Relaxed structures from a DFT study of interstitial Hf near the interface of monoclinic HfO2(001) on amorphous SiO2

They can include metastable forms and reference structures, such as a clean host or a free molecule. Learned potentials proposed many of the starting structures, and made any amorphous part.

A periodic cell (Hf51O178Si39, charge +1, net moment 1 μB), relaxed in r2SCAN:
268
Lattice="11.4649 0 0 0.1224 11.5557 0 0 0 26.6217" pbc="T T T"
O 0.496 4.06 0.033
O 2.908 8.571 0.011
O 10.424 1.802 0.129
O 7.827 8.87 0.098
O 1.225 6.698 0.15
O 6.098 4.068 0.262
O 3.646 11.217 0.296
O 9.625 5.27 0.506
O 0.611 9.276 0.521
O 7.404 0.212 0.587
O 2.803 2.374 0.647
O 5.416 7.041 0.619
Hf 3.524 6.679 0.838
Hf 9.996 9.003 1.001
Hf 5.654 11.413 1.005
Hf 0.793 2.186 1.184
Hf 7.723 4.431 1.204
Hf 9.086 0.747 1.401
Hf 4.645 3.2 1.431
Hf 0.13 5.536 1.581
Hf 2.436 10.021 1.569
O 1.22 0.263 1.732
Hf 6.804 7.888 1.655
O 8.283 2.646 1.803
O 3.675 4.937 1.876
O 5.883 9.653 1.914
O 10.642 7.322 1.979
O 5.457 1.42 2.361
O 7.731 6.11 2.411
O 10.118 10.663 2.396
O 0.925 3.727 2.531
O 3.283 8.3 2.545
O 10.823 1.702 2.727
O 8.603 8.623 2.697
O 6.298 3.984 2.815
O 1.642 6.231 2.824
O 3.92 10.918 2.825
O 10.326 5.077 3.208
O 8.089 0.509 3.268
O 3.588 2.846 3.305
O 1.264 9.711 3.277
O 5.86 7.503 3.453
Hf 0.337 11.532 3.647
Hf 7.159 2.284 3.719
Hf 2.61 4.607 3.744
Hf 9.498 6.934 3.702
Hf 4.838 9.281 3.788
Hf 3.951 1.023 4.095
Hf 10.875 3.313 4.148
Hf 1.767 7.894 4.131
Hf 8.659 10.259 4.108
Hf 6.306 5.639 4.188
O 1.932 0.757 4.414
O 8.866 3.001 4.5
O 4.323 5.341 4.53
O 6.648 9.968 4.473
O 11.218 7.531 4.553
O 5.863 1.29 5.038
O 10.548 10.528 5.032
O 1.309 3.599 5.11
O 8.219 5.902 5.091
O 3.643 8.208 5.162
O 11.147 1.442 5.334
O 6.612 3.749 5.39
O 2.061 6.049 5.42
O 8.948 8.363 5.363
O 4.376 10.685 5.378
O 10.5 4.362 5.946
O 1.361 8.935 5.92
O 8.276 11.275 5.916
O 3.589 1.992 5.953
O 5.958 6.578 6.051
Hf 1.573 1.711 6.316
Hf 10.849 8.597 6.35
Hf 6.276 10.932 6.322
Hf 8.49 4.034 6.359
Hf 3.927 6.327 6.406
Hf 9.899 0.392 6.716
Hf 5.32 2.726 6.743
Hf 0.765 5.038 6.805
Hf 7.7 7.327 6.795
Hf 3.097 9.624 6.765
O 2.126 11.414 7.045
O 8.969 2.215 7.131
O 6.721 9.105 7.115
O 4.376 4.51 7.161
O 11.315 6.835 7.234
O 10.879 10.254 7.641
O 6.21 1.022 7.666
O 1.651 3.327 7.722
O 8.575 5.633 7.757
O 4.004 7.934 7.779
O 0.095 1.269 7.953
O 7.018 3.604 8
O 9.35 8.175 8.034
O 4.78 10.495 7.953
O 2.445 5.893 8.052
O 8.821 0.06 8.52
O 1.998 9.276 8.517
O 4.29 2.418 8.564
O 11.147 4.688 8.622
O 6.669 7.017 8.686
Hf 7.912 1.855 8.92
Hf 1.085 11.094 8.893
Hf 3.326 4.193 9.002
Hf 5.668 8.79 8.967
Hf 10.228 6.501 9.082
Hf 4.701 0.578 9.308
Hf 0.16 2.878 9.389
Hf 7.097 5.19 9.446
Hf 9.374 9.81 9.373
Hf 2.495 7.537 9.477
O 2.702 0.24 9.676
O 7.388 9.523 9.743
O 9.636 2.424 9.872
O 5.092 4.882 9.877
O 0.526 7.082 9.932
O 11.257 10.111 10.211
O 6.591 0.829 10.266
O 2.024 3.164 10.317
O 8.965 5.361 10.388
O 4.434 7.722 10.404
O 7.331 3.281 10.543
O 5.137 10.223 10.535
O 0.457 0.978 10.551
O 2.83 5.595 10.657
O 9.682 7.91 10.732
O 4.316 1.605 11.09
O 2.114 8.832 11.117
O 8.969 10.945 11.148
O 11.253 3.859 11.265
Hf 2.308 1.206 11.547
O 6.717 6.107 11.528
Hf 9.213 3.619 11.598
Hf 7.056 10.461 11.625
Hf 4.71 5.915 11.656
Hf 0.11 8.245 11.721
Hf 6.128 2.191 11.811
Hf 10.753 11.528 11.847
Hf 3.854 9.465 11.923
Hf 1.553 4.586 12.053
Hf 8.398 7.03 12.403
O 7.514 8.76 12.39
O 3.024 11.141 12.367
O 5.005 3.856 12.503
O 1.458 6.883 12.597
O 11.018 9.829 12.723
O 9.643 1.657 12.796
O 7.215 0.667 12.893
O 2.539 2.889 12.863
O 4.012 7.708 13.017
O 0.707 0.682 13.148
O 7.61 3.073 13.056
O 9.341 4.948 13.085
O 5.453 10.512 13.119
O 10.471 7.079 13.182
O 3.279 5.396 13.299
O 4.782 1.603 13.628
Si 3.995 3.104 13.564
Si 2.714 6.894 13.615
Si 8.258 1.708 13.655
O 0.463 4.778 13.665
Si 10.578 5.588 13.937
Si 5.038 0.057 14.274
O 1.62 9.872 14.287
O 8.041 6.938 14.379
Si 0.851 11.337 14.482
O 10.796 11.077 15.043
O 3.878 3.528 15.075
O 2.305 7.445 15.087
O 3.938 11.068 15.139
O 8.226 1.692 15.279
O 6.158 0.27 15.409
O 10.381 5.402 15.532
O 8.956 9.152 15.483
Si 1.61 8.841 15.553
O 1.53 0.468 15.736
Si 8.22 7.714 15.766
O 11.516 8.685 15.937
Si 10.337 9.814 15.967
Si 6.908 1.425 16.237
O 6.025 2.788 16.408
Si 2.898 11.173 16.355
Si 4.634 3.633 16.485
O 6.787 7.936 16.457
O 2.418 9.649 16.722
O 4.819 5.215 16.751
O 9.046 6.967 16.976
Si 10.252 5.901 17.057
O 0.16 6.609 17.538
O 10.176 10.356 17.466
O 3.402 0.381 17.628
O 3.585 3.039 17.55
O 4.566 7.777 17.625
O 7.211 0.854 17.719
Si 6.062 8.406 17.803
Si 4.216 6.21 17.885
O 6.284 9.996 17.886
O 2.634 6.042 18.044
O 10.016 4.73 18.194
Si 3.107 1.776 18.414
O 1.528 1.83 18.731
Si 1.227 6.397 18.722
Si 7.032 11.157 18.729
Si 10.056 10.633 19.034
O 4.954 5.738 19.248
O 6.57 7.822 19.249
O 10.761 0.42 19.375
O 8.468 10.749 19.381
Si 10.735 4.442 19.646
O 1.341 7.735 19.607
O 4.019 1.833 19.742
O 0.714 5.177 19.652
Si 0.363 1.539 19.824
O 10.744 9.422 19.875
O 5.972 11.481 19.909
O 10.967 2.887 19.994
Si 6.091 6.518 20.076
O 7.38 5.585 20.294
Si 0.717 8.943 20.449
O 1.801 10.162 20.409
Si 4.824 0.85 20.73
O 9.852 5.043 20.87
O 1.136 1.05 21.19
O 3.627 0.049 21.53
Si 8.369 5.094 21.466
O 5.392 6.817 21.532
Si 2.145 11.279 21.534
O 5.821 1.692 21.697
O 7.896 3.584 21.915
O 5.367 4.195 21.963
O 0.539 8.51 22.011
Si 6.432 3.038 22.324
Si 5.028 5.649 22.59
O 8.251 6.166 22.701
O 1.653 10.662 22.981
O 3.529 5.553 23.144
Si 0.712 9.357 23.373
O 5.947 5.819 23.912
O 10.74 9.824 23.926
O 6.505 2.749 23.957
Si 7.357 6.574 24
O 4.548 0.848 24.194
O 7.067 8.143 24.249
Si 4.676 10.559 24.201
O 9.993 0.707 24.326
O 1.623 4.377 24.294
O 10.86 3.088 24.452
Si 3.167 4.749 24.508
O 8.234 10.396 24.483
O 3.912 3.237 24.622
O 1.304 8.43 24.566
Si 5.235 2.259 24.776
O 10.773 5.625 24.771
Si 9.766 10.752 24.795
Si 0.226 4.338 25.055
Si 10.917 1.674 25.186
O 8.128 6.003 25.311
Si 7.246 9.392 25.27
O 1.023 1.267 25.492
O 5.841 10.245 25.545
Hf 3.009 1.075 25.688
O 3.499 5.584 25.807
Si 9.667 6.224 25.785
O 10.06 7.751 26.018
Si 1.374 8.201 26.161
O 5.122 1.765 26.337
O 9.945 10.723 26.412

A periodic cell (Hf51O178Si39, charge +1, net moment 1 μB), relaxed in r2SCAN:
268
Lattice="11.4649 0 0 0.1224 11.5557 0 0 0 26.6217" pbc="T T T"
O 10.625 1.657 0.073
O 0.451 4.072 0.085
O 1.237 6.698 0.135
O 7.854 8.804 0.072
O 6.175 4.141 0.283
O 9.646 5.338 0.493
O 0.615 9.299 0.504
O 5.372 7.103 0.59
O 7.418 0.199 0.651
O 2.857 2.562 0.752
Hf 3.493 6.67 0.842
Hf 9.988 9.024 0.98
Hf 5.657 11.48 0.994
Hf 7.802 4.461 1.218
Hf 0.823 2.24 1.264
Hf 9.155 0.761 1.361
Hf 4.744 3.277 1.448
Hf 2.44 10.043 1.502
Hf 0.137 5.571 1.597
Hf 6.788 7.894 1.632
O 1.309 0.295 1.715
O 8.365 2.658 1.76
O 5.91 9.678 1.877
O 3.792 5.008 1.951
O 10.657 7.357 1.973
O 5.52 1.474 2.374
O 7.748 6.152 2.412
O 10.173 10.683 2.361
O 3.313 8.368 2.509
O 0.947 3.823 2.599
O 10.838 1.714 2.741
O 8.609 8.661 2.678
O 3.977 11.013 2.653
O 6.381 4.002 2.829
O 1.714 6.291 2.771
O 10.314 5.107 3.2
O 1.306 9.742 3.232
O 8.162 0.54 3.257
O 3.641 2.897 3.332
O 5.866 7.535 3.448
Hf 0.369 11.551 3.636
Hf 7.208 2.29 3.716
Hf 2.645 4.649 3.75
Hf 9.508 6.975 3.691
Hf 4.859 9.324 3.726
Hf 3.986 1.065 4.068
Hf 1.799 7.932 4.106
Hf 8.684 10.287 4.083
Hf 10.905 3.349 4.164
Hf 6.335 5.669 4.189
O 1.968 0.787 4.385
O 6.669 10.006 4.439
O 8.901 3.028 4.501
O 11.248 7.556 4.529
O 4.364 5.36 4.554
O 5.9 1.312 5.027
O 10.576 10.555 5.007
O 1.347 3.625 5.134
O 8.243 5.932 5.09
O 3.672 8.24 5.13
O 11.186 1.466 5.329
O 8.976 8.389 5.348
O 4.383 10.719 5.303
O 6.644 3.773 5.393
O 2.086 6.081 5.397
O 3.625 2.002 5.944
O 10.527 4.394 5.943
O 1.385 8.971 5.888
O 8.3 11.291 5.902
O 5.987 6.606 6.049
Hf 1.608 1.734 6.308
Hf 10.879 8.613 6.331
Hf 6.296 10.956 6.288
Hf 8.514 4.057 6.358
Hf 3.957 6.349 6.395
Hf 9.925 0.413 6.7
Hf 5.349 2.749 6.735
Hf 3.125 9.647 6.734
Hf 0.8 5.058 6.803
Hf 7.729 7.352 6.787
O 2.151 11.431 7.022
O 8.996 2.235 7.121
O 6.744 9.129 7.092
O 4.402 4.531 7.16
O 11.344 6.857 7.221
O 6.236 1.039 7.649
O 10.902 10.272 7.617
O 1.68 3.34 7.725
O 8.599 5.654 7.753
O 4.028 7.96 7.757
O 0.121 1.284 7.942
O 4.798 10.52 7.909
O 7.046 3.622 7.997
O 2.469 5.911 8.037
O 9.375 8.191 8.02
O 8.847 0.076 8.503
O 2.019 9.288 8.488
O 4.319 2.436 8.556
O 11.173 4.702 8.612
O 6.691 7.035 8.676
Hf 7.935 1.868 8.909
Hf 5.687 8.807 8.941
Hf 1.107 11.105 8.873
Hf 3.348 4.206 8.995
Hf 10.247 6.514 9.071
Hf 4.722 0.591 9.287
Hf 0.182 2.889 9.381
Hf 7.119 5.207 9.442
Hf 9.395 9.827 9.354
Hf 2.512 7.555 9.459
O 2.723 0.253 9.655
O 7.408 9.535 9.723
O 9.658 2.431 9.864
O 5.116 4.891 9.87
O 0.548 7.093 9.914
O 6.611 0.84 10.248
O 11.276 10.125 10.187
O 2.046 3.173 10.311
O 8.988 5.368 10.381
O 4.452 7.734 10.386
O 0.479 0.988 10.539
O 7.352 3.291 10.536
O 5.152 10.234 10.505
O 2.851 5.603 10.643
O 9.704 7.914 10.718
O 4.335 1.606 11.075
O 2.128 8.838 11.097
O 8.985 10.956 11.128
O 11.271 3.866 11.255
Hf 2.329 1.208 11.534
O 6.736 6.116 11.518
Hf 9.231 3.622 11.592
Hf 4.727 5.919 11.645
Hf 7.074 10.466 11.605
Hf 0.126 8.245 11.707
Hf 6.145 2.196 11.798
Hf 10.77 11.536 11.828
Hf 3.873 9.464 11.899
Hf 1.573 4.589 12.041
O 3.033 11.135 12.345
Hf 8.415 7.034 12.4
O 7.539 8.769 12.376
O 5.02 3.857 12.493
O 1.474 6.88 12.574
O 11.025 9.832 12.695
O 9.656 1.658 12.785
O 7.228 0.667 12.873
O 2.555 2.887 12.853
O 4.022 7.71 13.001
O 0.714 0.668 13.141
O 7.625 3.072 13.05
O 9.36 4.949 13.078
O 5.461 10.508 13.092
O 10.487 7.081 13.179
O 3.297 5.395 13.284
O 4.796 1.598 13.612
Si 8.269 1.703 13.645
Si 4.011 3.101 13.555
Si 2.725 6.89 13.598
O 0.484 4.781 13.655
Si 10.597 5.587 13.932
Si 5.039 0.048 14.251
O 1.613 9.843 14.267
O 8.039 6.927 14.368
Si 0.841 11.307 14.466
O 10.782 11.039 15.013
O 3.895 3.519 15.067
O 2.306 7.422 15.072
O 3.927 11.066 15.105
O 8.228 1.67 15.267
O 6.16 0.239 15.386
O 10.4 5.39 15.525
Si 1.607 8.816 15.537
O 8.942 9.114 15.516
O 1.512 0.429 15.729
Si 8.205 7.671 15.775
O 11.515 8.659 15.928
Si 10.332 9.787 15.96
Si 6.912 1.386 16.225
Si 2.895 11.145 16.332
O 6.026 2.746 16.413
Si 4.637 3.594 16.489
O 6.764 7.857 16.466
O 2.43 9.617 16.697
O 4.82 5.171 16.778
O 9.021 6.905 16.978
Si 10.241 5.858 17.059
O 10.195 10.364 17.446
O 3.577 2.992 17.539
O 3.406 0.341 17.606
O 0.124 6.593 17.566
O 4.54 7.723 17.637
O 7.22 0.79 17.695
Si 6.045 8.332 17.816
Si 4.177 6.159 17.896
O 6.298 9.919 17.879
O 2.593 5.984 18.021
O 10.012 4.668 18.179
Si 3.102 1.727 18.404
O 1.522 1.778 18.717
Si 1.202 6.353 18.733
Si 7.04 11.094 18.707
Si 10.063 10.59 19.022
O 4.873 5.687 19.281
O 6.526 7.74 19.272
O 10.763 0.368 19.405
O 8.474 10.692 19.364
Si 10.71 4.382 19.644
O 1.355 7.678 19.63
O 4.014 1.772 19.732
O 0.678 5.139 19.666
Si 0.376 1.486 19.83
O 10.743 9.354 19.825
O 5.975 11.421 19.875
O 10.973 2.833 19.997
Si 6.031 6.441 20.102
O 7.304 5.48 20.306
Si 0.708 8.898 20.439
O 1.788 10.116 20.386
Si 4.823 0.776 20.704
O 9.789 4.956 20.855
O 1.172 1.001 21.181
Si 8.317 5.028 21.475
Si 2.169 11.217 21.521
O 3.778 11.508 21.505
O 5.344 6.726 21.571
O 5.821 1.612 21.671
O 7.84 3.542 21.999
O 5.299 4.096 21.998
O 0.481 8.487 22
Si 6.378 2.949 22.355
Si 4.999 5.554 22.633
O 8.218 6.151 22.67
O 1.702 10.576 22.952
O 3.512 5.453 23.229
Si 0.688 9.35 23.351
O 5.959 5.72 23.928
O 10.737 9.901 23.887
O 6.379 2.585 23.968
Si 7.335 6.541 23.983
O 6.967 8.099 24.239
O 4.433 0.615 24.302
O 9.793 0.751 24.33
O 1.59 4.261 24.369
O 8.192 10.319 24.445
O 10.734 3.116 24.519
O 1.247 8.411 24.55
Si 3.135 4.633 24.572
O 3.8 3.054 24.654
O 0.989 1.113 24.829
Si 5.137 2.031 24.786
O 10.809 5.649 24.765
Si 4.367 10.447 24.77
Si 9.704 10.764 24.756
Si 10.929 1.617 25.06
Si 0.171 4.314 25.1
O 8.164 6.043 25.282
Si 7.231 9.326 25.266
O 5.864 10.202 25.64
Hf 2.708 1.378 25.788
Si 9.699 6.271 25.758
O 3.499 5.421 25.893
O 10.122 7.79 25.983
Si 1.345 8.203 26.139
O 5.156 1.763 26.389
O 9.895 10.709 26.374
O 3.621 11.165 26.517
O 2.892 8.564 26.599

A periodic cell (Hf51O178Si39, charge +1, net moment 1 μB), relaxed in r2SCAN:
268
Lattice="11.4649 0 0 0.1224 11.5557 0 0 0 26.6217" pbc="T T T"
O 10.592 1.716 0.062
O 0.412 4.115 0.071
O 1.203 6.681 0.127
O 7.88 8.827 0.078
O 6.167 4.125 0.291
O 9.639 5.363 0.529
O 0.619 9.287 0.495
O 7.453 0.24 0.635
O 5.392 7.122 0.584
O 2.845 2.667 0.758
Hf 3.516 6.671 0.817
Hf 9.992 9.05 0.975
Hf 5.696 11.494 0.99
O 1.533 0.395 1.159
Hf 0.8 2.361 1.22
Hf 7.788 4.476 1.226
Hf 9.177 0.788 1.352
Hf 4.716 3.284 1.445
Hf 2.48 10.04 1.426
Hf 0.124 5.616 1.603
Hf 6.799 7.917 1.631
O 8.398 2.687 1.784
O 5.932 9.702 1.893
O 3.797 5.043 1.97
O 10.65 7.392 1.988
O 5.528 1.494 2.382
O 7.748 6.179 2.42
O 10.207 10.71 2.368
O 3.315 8.396 2.505
O 0.931 3.885 2.607
O 10.939 1.68 2.729
O 8.608 8.697 2.687
O 3.971 11.037 2.653
O 6.392 4.027 2.839
O 1.704 6.338 2.779
O 10.307 5.139 3.23
O 1.321 9.846 3.178
O 8.175 0.559 3.26
O 3.639 2.926 3.344
O 5.863 7.559 3.448
Hf 7.203 2.31 3.718
Hf 2.643 4.69 3.745
Hf 9.498 7.003 3.7
Hf 4.846 9.348 3.718
Hf 0.302 11.54 3.72
Hf 3.975 1.084 4.054
Hf 1.788 7.989 4.083
Hf 8.649 10.308 4.093
Hf 10.903 3.378 4.168
Hf 6.329 5.695 4.188
O 1.939 0.823 4.323
O 6.657 10.029 4.45
O 8.908 3.031 4.509
O 11.242 7.612 4.523
O 4.36 5.385 4.562
O 5.891 1.331 5.03
O 10.551 10.578 5.036
O 1.34 3.645 5.133
O 8.235 5.954 5.099
O 3.652 8.267 5.125
O 11.168 1.476 5.345
O 4.37 10.741 5.302
O 6.643 3.787 5.397
O 2.073 6.114 5.393
O 8.97 8.412 5.362
O 3.612 2.005 5.942
O 10.524 4.407 5.945
O 1.367 9.029 5.862
O 8.284 11.312 5.915
O 5.977 6.63 6.054
Hf 1.601 1.759 6.303
Hf 10.872 8.626 6.344
Hf 6.277 10.98 6.296
Hf 8.506 4.076 6.361
Hf 3.947 6.37 6.394
Hf 9.9 0.438 6.731
Hf 5.337 2.767 6.732
Hf 3.114 9.67 6.73
Hf 0.799 5.077 6.803
Hf 7.718 7.371 6.795
O 2.131 11.452 7.01
O 8.985 2.258 7.137
O 6.734 9.151 7.098
O 4.387 4.547 7.156
O 11.34 6.874 7.219
O 10.884 10.289 7.627
O 6.225 1.06 7.654
O 1.672 3.353 7.722
O 8.592 5.67 7.758
O 4.015 7.982 7.755
O 4.783 10.541 7.909
O 0.11 1.302 7.95
O 7.032 3.642 8.001
O 2.459 5.927 8.037
O 9.368 8.204 8.03
O 8.831 0.096 8.521
O 2 9.303 8.478
O 4.308 2.454 8.556
O 11.169 4.719 8.612
O 6.681 7.053 8.68
Hf 7.917 1.892 8.921
Hf 5.676 8.825 8.943
Hf 1.095 11.123 8.875
Hf 3.34 4.223 8.996
Hf 10.238 6.526 9.078
Hf 4.71 0.61 9.291
Hf 0.171 2.906 9.386
Hf 7.11 5.225 9.447
Hf 9.386 9.841 9.365
Hf 2.501 7.573 9.459
O 2.711 0.271 9.652
O 7.398 9.547 9.729
O 9.646 2.45 9.868
O 5.106 4.909 9.87
O 0.538 7.108 9.915
O 11.268 10.143 10.192
O 6.599 0.855 10.254
O 2.037 3.189 10.312
O 8.98 5.381 10.384
O 4.442 7.75 10.385
O 0.469 1.005 10.546
O 7.34 3.307 10.542
O 5.141 10.249 10.505
O 2.841 5.619 10.643
O 9.696 7.927 10.727
O 4.323 1.621 11.078
O 2.119 8.85 11.096
O 8.978 10.964 11.138
O 11.262 3.882 11.26
Hf 2.318 1.224 11.539
O 6.727 6.13 11.523
Hf 9.221 3.635 11.598
Hf 4.717 5.933 11.647
Hf 7.065 10.477 11.61
Hf 0.118 8.254 11.714
Hf 6.135 2.207 11.806
Hf 10.764 11.547 11.837
Hf 3.865 9.477 11.9
Hf 1.564 4.604 12.046
O 3.02 11.146 12.339
Hf 8.408 7.048 12.414
O 7.53 8.781 12.385
O 5.012 3.87 12.493
O 1.467 6.889 12.576
O 11.018 9.84 12.698
O 9.648 1.671 12.787
O 7.22 0.677 12.876
O 2.548 2.901 12.858
O 4.013 7.721 13.001
O 0.708 0.677 13.15
O 7.617 3.081 13.056
O 9.351 4.96 13.083
O 5.449 10.522 13.089
O 10.482 7.09 13.189
O 3.29 5.406 13.286
O 4.79 1.611 13.614
Si 8.262 1.711 13.648
Si 4.005 3.117 13.559
Si 2.718 6.9 13.602
O 0.476 4.793 13.661
Si 10.587 5.594 13.944
Si 5.03 0.059 14.253
O 1.606 9.849 14.271
O 8.043 6.939 14.381
Si 0.835 11.314 14.475
O 10.774 11.045 15.015
O 3.901 3.538 15.07
O 2.298 7.427 15.075
O 3.915 11.081 15.101
O 8.224 1.671 15.269
O 6.156 0.238 15.384
O 10.383 5.379 15.535
Si 1.601 8.822 15.543
O 8.934 9.127 15.533
O 1.504 0.43 15.742
Si 8.21 7.678 15.793
O 11.51 8.668 15.938
Si 10.328 9.799 15.971
Si 6.91 1.379 16.229
Si 2.893 11.148 16.338
O 6.022 2.736 16.418
Si 4.637 3.592 16.497
O 6.768 7.84 16.484
O 2.434 9.618 16.698
O 4.831 5.164 16.799
O 9.044 6.922 16.989
Si 10.249 5.856 17.072
O 3.57 2.984 17.533
O 10.202 10.382 17.453
O 3.412 0.337 17.61
O 0.155 6.567 17.55
O 7.225 0.775 17.692
O 4.551 7.708 17.673
Si 6.059 8.313 17.842
Si 4.192 6.142 17.93
O 6.312 9.899 17.899
O 2.61 5.957 18.059
O 10.006 4.686 18.21
Si 3.108 1.723 18.411
O 1.531 1.766 18.73
Si 1.211 6.348 18.743
Si 7.048 11.086 18.714
Si 10.071 10.597 19.032
O 4.9 5.663 19.304
O 6.558 7.71 19.287
O 10.767 0.372 19.424
O 8.482 10.692 19.374
O 1.365 7.693 19.608
O 4.029 1.776 19.73
Si 10.706 4.386 19.675
O 0.663 5.163 19.698
Si 0.387 1.484 19.848
O 10.751 9.354 19.823
O 5.983 11.422 19.876
O 10.991 2.836 20.003
Si 6.057 6.419 20.128
O 7.32 5.452 20.356
Si 0.72 8.904 20.432
O 1.796 10.126 20.382
Si 4.834 0.778 20.707
O 9.786 4.917 20.905
O 1.181 0.998 21.198
Si 8.319 4.996 21.538
Si 2.187 11.215 21.527
O 3.792 11.504 21.499
O 5.367 6.722 21.589
O 5.827 1.607 21.678
O 5.29 4.09 22.027
O 0.495 8.482 21.989
O 7.824 3.526 22.089
Si 6.35 2.932 22.412
Si 4.999 5.555 22.65
O 8.232 6.127 22.727
O 1.739 10.553 22.952
O 3.511 5.489 23.232
Si 0.716 9.337 23.342
O 10.783 9.91 23.892
O 6.284 2.529 24.01
O 5.952 5.715 23.953
Si 7.325 6.532 24.018
O 6.98 8.097 24.249
O 9.806 0.76 24.321
O 1.557 4.402 24.344
O 4.266 0.621 24.376
O 8.252 10.292 24.419
O 10.798 3.098 24.476
O 1.25 8.375 24.536
Si 3.118 4.655 24.566
O 3.742 3.1 24.656
Si 9.743 10.773 24.747
Si 4.994 2.038 24.81
O 10.72 5.633 24.752
Si 4.394 10.424 24.806
O 0.983 1.022 24.89
Si 10.951 1.612 25.058
Si 0.152 4.342 25.072
Si 7.273 9.335 25.252
O 8.12 6.056 25.353
O 5.944 10.247 25.612
Si 9.669 6.279 25.783
O 3.502 5.449 25.887
Hf 2.605 1.178 26.037
O 10.127 7.792 25.993
Si 1.321 8.177 26.126
O 5.067 1.75 26.421
O 9.922 10.731 26.372
O 3.785 10.985 26.546
O 2.873 8.526 26.583
